Relaxed structures from a DFT study of these cases:
- butanal adsorbed on bare TiN(100)
- the reaction butanal → C4H8O* (in which its C bonds to the surface's N) on bare TiN(100)
- the reaction butanal → C4H7O* + H* (by C-H scission, on the surface's metal atoms) on bare TiN(100)
- the reaction butanal → C4H7O* + H* (by C-H scission, with the H going to the surface's N) on bare TiN(100)

They can include metastable forms and reference structures, such as a clean host or a free molecule. Learned potentials proposed many of the starting structures, and made any amorphous part.

A slab (C4H8N52OTi52, net moment 0.8 μB), relaxed in r2SCAN+rVV10 with the first 52 atoms held:
117
Lattice="10.77 0 0 0 10.77 0 0 0 27.5" pbc="T T F"
N 0 0 6
Ti 2.071 0.414 6
N 4.142 0.828 6
Ti 6.213 1.243 6
N 8.285 1.657 6
Ti 10.356 2.071 6
N 1.657 2.485 6
Ti 3.728 2.9 6
N 5.799 3.314 6
Ti 7.87 3.728 6
N 9.941 4.142 6
Ti 1.243 4.557 6
N 3.314 4.971 6
Ti 5.385 5.385 6
N 7.456 5.799 6
Ti 9.527 6.213 6
N 0.828 6.628 6
Ti 2.9 7.042 6
N 4.971 7.456 6
Ti 7.042 7.87 6
N 9.113 8.285 6
Ti 0.414 8.699 6
N 2.485 9.113 6
Ti 4.557 9.527 6
N 6.628 9.941 6
Ti 8.699 10.356 6
Ti 0 0 8.112
N 2.071 0.414 8.112
Ti 4.142 0.828 8.112
N 6.213 1.243 8.112
Ti 8.285 1.657 8.112
N 10.356 2.071 8.112
Ti 1.657 2.485 8.112
N 3.728 2.9 8.112
Ti 5.799 3.314 8.112
N 7.87 3.728 8.112
Ti 9.941 4.142 8.112
N 1.243 4.557 8.112
Ti 3.314 4.971 8.112
N 5.385 5.385 8.112
Ti 7.456 5.799 8.112
N 9.527 6.213 8.112
Ti 0.828 6.628 8.112
N 2.9 7.042 8.112
Ti 4.971 7.456 8.112
N 7.042 7.87 8.112
Ti 9.113 8.285 8.112
N 0.414 8.699 8.112
Ti 2.485 9.113 8.112
N 4.557 9.527 8.112
Ti 6.628 9.941 8.112
N 8.699 10.356 8.112
Ti 2.064 0.408 10.238
N 4.141 0.827 10.241
Ti 6.214 1.244 10.228
N 8.285 1.654 10.241
Ti 10.356 2.061 10.23
N 1.656 2.481 10.244
Ti 3.726 2.898 10.228
N 5.799 3.316 10.24
Ti 7.872 3.735 10.227
N 9.94 4.146 10.242
Ti 1.24 4.551 10.225
N 3.312 4.971 10.241
Ti 5.385 5.388 10.229
N 7.456 5.802 10.245
Ti 9.522 6.236 10.226
N 0.828 6.627 10.237
Ti 2.898 7.046 10.23
N 4.976 7.458 10.243
Ti 7.062 7.874 10.231
Ti 0.394 8.705 10.218
N 2.482 9.112 10.24
Ti 4.557 9.526 10.226
N 6.629 9.942 10.241
Ti 8.711 10.337 10.222
N 9.114 8.285 10.276
N -0.001 10.768 10.254
Ti 4.141 0.827 12.237
Ti 8.279 1.668 12.229
Ti 1.653 2.482 12.241
Ti 5.797 3.316 12.236
Ti 9.944 4.138 12.234
Ti 3.31 4.971 12.236
Ti 7.46 5.804 12.242
Ti 0.826 6.629 12.226
Ti 4.967 7.456 12.236
Ti 2.491 9.111 12.245
Ti 6.625 9.943 12.233
N 0.443 8.688 12.279
N 8.676 10.374 12.319
Ti 0 10.762 12.297
N 2.072 0.415 12.394
N 6.211 1.246 12.391
N 10.35 2.071 12.4
N 3.727 2.9 12.392
N 7.868 3.731 12.39
N 1.242 4.553 12.388
N 5.383 5.386 12.391
N 9.53 6.208 12.376
N 2.9 7.038 12.389
N 7.037 7.873 12.388
N 4.558 9.528 12.392
Ti 9.115 8.285 12.469
O 9.496 8.589 14.377
H 2.167 9.467 14.585
H 9.515 10.616 14.743
C 10.098 9.687 14.777
H 1.382 7.899 14.864
C 1.673 8.838 15.346
C 0.412 9.575 15.805
H 3.556 8.066 16.096
H 0.681 10.577 16.154
C 2.66 8.567 16.469
H 0.006 9.032 16.673
H 2.972 9.496 16.951
H 2.213 7.929 17.234

A slab (C4H8N52OTi52), relaxed in r2SCAN+rVV10 with the first 52 atoms held:
117
Lattice="10.77 0 0 0 10.77 0 0 0 27.5" pbc="T T F"
N 0 0 6
Ti 2.071 0.414 6
N 4.142 0.828 6
Ti 6.214 1.243 6
N 8.285 1.657 6
Ti 10.356 2.071 6
N 1.657 2.485 6
Ti 3.728 2.9 6
N 5.799 3.314 6
Ti 7.87 3.728 6
N 9.942 4.142 6
Ti 1.243 4.557 6
N 3.314 4.971 6
Ti 5.385 5.385 6
N 7.456 5.799 6
Ti 9.527 6.214 6
N 0.828 6.628 6
Ti 2.9 7.042 6
N 4.971 7.456 6
Ti 7.042 7.87 6
N 9.113 8.285 6
Ti 0.414 8.699 6
N 2.485 9.113 6
Ti 4.557 9.527 6
N 6.628 9.942 6
Ti 8.699 10.356 6
Ti 0 0 8.112
N 2.071 0.414 8.112
Ti 4.142 0.828 8.112
N 6.214 1.243 8.112
Ti 8.285 1.657 8.112
N 10.356 2.071 8.112
Ti 1.657 2.485 8.112
N 3.728 2.9 8.112
Ti 5.799 3.314 8.112
N 7.87 3.728 8.112
Ti 9.942 4.142 8.112
N 1.243 4.557 8.112
Ti 3.314 4.971 8.112
N 5.385 5.385 8.112
Ti 7.456 5.799 8.112
N 9.527 6.214 8.112
Ti 0.828 6.628 8.112
N 2.9 7.042 8.112
Ti 4.971 7.456 8.112
N 7.042 7.87 8.112
Ti 9.113 8.285 8.112
N 0.414 8.699 8.112
Ti 2.485 9.113 8.112
N 4.557 9.527 8.112
Ti 6.628 9.942 8.112
N 8.699 10.356 8.112
Ti 2.063 0.402 10.234
N 4.14 0.827 10.237
Ti 6.215 1.244 10.218
N 8.287 1.652 10.237
Ti 10.361 2.057 10.229
N 1.658 2.49 10.24
Ti 3.73 2.896 10.215
N 5.8 3.314 10.234
Ti 7.868 3.731 10.214
N 9.942 4.145 10.238
Ti 1.242 4.576 10.237
N 3.314 4.971 10.236
Ti 5.384 5.383 10.215
N 7.457 5.798 10.238
Ti 9.531 6.242 10.228
N 0.823 6.635 10.235
Ti 2.883 7.047 10.236
N 4.972 7.456 10.237
Ti 7.057 7.871 10.216
Ti 0.404 8.695 10.199
N 2.479 9.11 10.238
Ti 4.548 9.525 10.233
N 6.627 9.94 10.24
Ti 8.715 10.335 10.227
N 0.002 10.763 10.235
N 9.116 8.285 10.291
Ti 0.004 0.088 12.243
Ti 4.141 0.842 12.232
Ti 8.27 1.665 12.226
Ti 1.665 2.506 12.235
Ti 5.798 3.31 12.229
Ti 9.934 4.114 12.227
Ti 3.333 4.967 12.228
Ti 7.455 5.768 12.231
Ti 0.841 6.55 12.25
Ti 4.99 7.446 12.227
Ti 2.573 9.118 12.237
Ti 6.607 9.962 12.234
N 9.522 6.19 12.348
N 8.687 10.373 12.325
N 2.081 0.419 12.389
N 6.213 1.246 12.388
N 10.352 2.076 12.406
N 3.733 2.901 12.387
N 7.864 3.724 12.385
N 1.247 4.551 12.401
N 5.385 5.376 12.384
N 2.913 7.039 12.374
N 7.031 7.862 12.409
Ti 8.983 8.249 12.435
N 4.563 9.53 12.405
N 0.467 8.713 12.62
C 0.042 8.992 14.031
H 10.762 10.135 14.186
O 9.572 8.474 14.269
H 1.401 6.504 14.378
H 2.07 8.907 14.803
C 1.067 8.537 15.076
C 1.086 7.033 15.293
H 0.074 6.699 15.527
H 0.813 9.025 16.023
H 3.09 6.92 16.112
C 2.074 6.613 16.372
H 2.074 5.531 16.509
H 1.82 7.074 17.329
